Relaxed surfaces of Ba2FeWO6 (Fm-3m)

Miller indices refer to the conventional cell with roughly a = 8.1 Å. A slab's termination, or an adsorbate's site, needn't be the most stable one. Unless it was free, the lattice is the bulk crystal's, which may come from another functional.

A (110) slab with O added as an adsorbate (6 Ba, 3 Fe, 19 O and 3 W atoms, net moment 14 μB), relaxed in RPBE with the first 18 atoms held:
31
Lattice="5.8318 0 0 0 8.2474 0 0 0 24.4091" pbc="T T F"
O 1.5 0 6.746
O 4.332 0 6.746
W 2.916 0 7.868
Ba 0 1.885 8.04
Ba 0 6.362 8.04
O 2.916 2.031 8.057
O 2.916 6.217 8.057
Fe 2.916 4.124 8.396
O 1.498 0 9.454
O 4.334 0 9.454
O 1.343 4.124 9.527
O 4.489 4.124 9.527
Fe 0 0 10.955
Ba 2.916 1.895 10.955
O 0 2.172 10.955
W 0 4.124 10.955
O 0 6.075 10.955
Ba 2.916 6.353 10.955
O 1.535 4.124 12.132
O 1.45 0 12.339
O 4.364 0 12.318
O 4.577 4.124 12.39
O 3.004 1.947 13.695
Fe 2.681 4.124 13.709
O 3.004 6.3 13.695
W 3.001 0 13.981
Ba 0.088 1.978 14.093
Ba 0.088 6.269 14.093
O 1.401 4.124 14.944
O 1.584 0 15.097
O 4.383 0 15.129

A (110) slab with CO added as an adsorbate (6 Ba, 1 C, 3 Fe, 19 O and 3 W atoms, net moment 12 μB), relaxed in RPBE with the first 18 atoms held:
32
Lattice="5.8318 0 0 0 8.2474 0 0 0 24.4091" pbc="T T F"
O 1.5 0 6.746
O 4.332 0 6.746
W 2.916 0 7.868
Ba 0 1.885 8.04
Ba 0 6.362 8.04
O 2.916 2.031 8.057
O 2.916 6.217 8.057
Fe 2.916 4.124 8.396
O 1.498 0 9.454
O 4.334 0 9.454
O 1.343 4.124 9.527
O 4.489 4.124 9.527
Fe 0 0 10.955
Ba 2.916 1.895 10.955
O 0 2.172 10.955
W 0 4.124 10.955
O 0 6.075 10.955
Ba 2.916 6.353 10.955
O 1.414 0 12.337
O 4.4 0 12.347
O 1.355 4.124 12.349
O 4.462 4.124 12.315
O 2.864 1.885 13.638
Fe 2.953 4.125 13.648
O 2.864 6.363 13.638
Ba 5.788 1.914 13.917
Ba 5.788 6.335 13.917
W 2.867 0 14.014
O 1.45 0 15.124
O 4.297 0 15.114
C 3.409 4.122 15.406
O 3.724 4.12 16.539

A (110) slab (6 Ba, 3 Fe, 18 O and 3 W atoms, net moment 12 μB), relaxed in RPBE with the first 18 atoms held:
30
Lattice="5.8318 0 0 0 8.2474 0 0 0 24.4091" pbc="T T F"
O 1.5 0 6.746
O 4.332 0 6.746
W 2.916 0 7.868
Ba 0 1.885 8.04
Ba 0 6.362 8.04
O 2.916 2.031 8.057
O 2.916 6.217 8.057
Fe 2.916 4.124 8.396
O 1.498 0 9.454
O 4.334 0 9.454
O 1.343 4.124 9.527
O 4.489 4.124 9.527
Fe 0 0 10.955
Ba 2.916 1.895 10.955
O 0 2.172 10.955
W 0 4.124 10.955
O 0 6.075 10.955
Ba 2.916 6.353 10.955
O 1.346 4.124 12.382
O 4.494 4.124 12.388
O 1.499 0 12.457
O 4.338 0 12.455
Fe 2.917 4.125 13.512
Ba 0.001 1.885 13.869
O 2.917 2.031 13.853
O 2.917 6.216 13.854
Ba 0.001 6.363 13.869
W 2.917 0 14.042
O 1.503 0 15.165
O 4.334 0 15.162
